Relaxed point defects in Lu2N (P-6m2)

Each is one defect in a periodic cell, named by the atoms that it adds and removes. Nearby atoms may have rearranged, and its site needn't be the most stable one. Unless it was free, the lattice is the bulk crystal's, which may come from another functional.

One interstitial He atom (HeLu48N24, net moment 8.8 μB), relaxed in r2SCAN with the lattice free:
73
Lattice="-3.3775 -5.85 0 -6.755 0 0 0 0.0001 -33.5139" pbc="T T T"
N -6.753 -3.874 -32.142
N -3.376 -3.874 -32.142
N -5.064 -0.949 -32.141
N -1.688 -0.949 -32.141
Lu -8.442 -4.849 -30.844
Lu -5.065 -4.849 -30.844
Lu -6.753 -1.924 -30.844
Lu -3.376 -1.924 -30.848
N -6.753 -5.824 -29.412
N -3.376 -5.824 -29.414
N -5.065 -2.899 -29.412
N -1.687 -2.899 -29.412
Lu -3.376 -3.868 -28.157
Lu -5.06 -0.952 -28.157
Lu -1.692 -0.952 -28.157
Lu -6.753 -3.874 -28.147
N -8.444 -4.85 -26.663
N -5.063 -4.85 -26.663
N -6.753 -1.922 -26.663
N -3.376 -1.924 -26.636
Lu -3.376 -5.824 -25.52
Lu -6.753 -5.822 -25.422
Lu -5.067 -2.9 -25.422
Lu -1.685 -2.9 -25.422
He -3.376 -5.824 -23.249
Lu -3.376 -1.924 -22.388
Lu -8.38 -4.813 -22.348
Lu -5.127 -4.813 -22.348
Lu -6.753 -1.997 -22.348
Lu -6.753 -5.813 -19.623
Lu -3.376 -5.825 -19.6
Lu -5.075 -2.905 -19.623
Lu -1.677 -2.905 -19.623
Lu -8.443 -4.85 -16.804
Lu -5.064 -4.85 -16.804
Lu -6.753 -1.924 -16.804
Lu -3.376 -1.925 -16.803
Lu -6.753 -5.824 -13.971
Lu -3.376 -5.825 -13.967
Lu -5.065 -2.9 -13.971
Lu -1.687 -2.9 -13.971
Lu -8.442 -4.85 -11.19
Lu -5.065 -4.85 -11.19
Lu -6.753 -1.925 -11.19
Lu -3.376 -1.925 -11.193
Lu -6.753 -5.825 -8.181
Lu -3.376 -5.825 -8.181
Lu -5.065 -2.899 -8.181
Lu -1.687 -2.899 -8.181
N -8.442 -4.849 -6.979
N -5.065 -4.849 -6.979
N -6.753 -1.925 -6.979
N -3.376 -1.925 -6.98
Lu -6.753 -3.875 -5.475
Lu -3.376 -3.875 -5.475
Lu -5.065 -0.95 -5.475
Lu -1.687 -0.95 -5.475
N -6.753 -5.825 -4.222
N -3.376 -5.825 -4.223
N -5.064 -2.899 -4.222
N -1.687 -2.899 -4.222
Lu -8.442 -4.849 -2.784
Lu -5.065 -4.849 -2.784
Lu -6.753 -1.925 -2.784
Lu -3.376 -1.924 -2.784
N -6.753 -3.875 -1.493
N -3.376 -3.875 -1.492
N -5.065 -0.949 -1.492
N -1.687 -0.949 -1.492
Lu -6.753 -5.824 -0.057
Lu -3.376 -5.824 -0.057
Lu -5.065 -2.9 -0.057
Lu -1.687 -2.9 -0.057
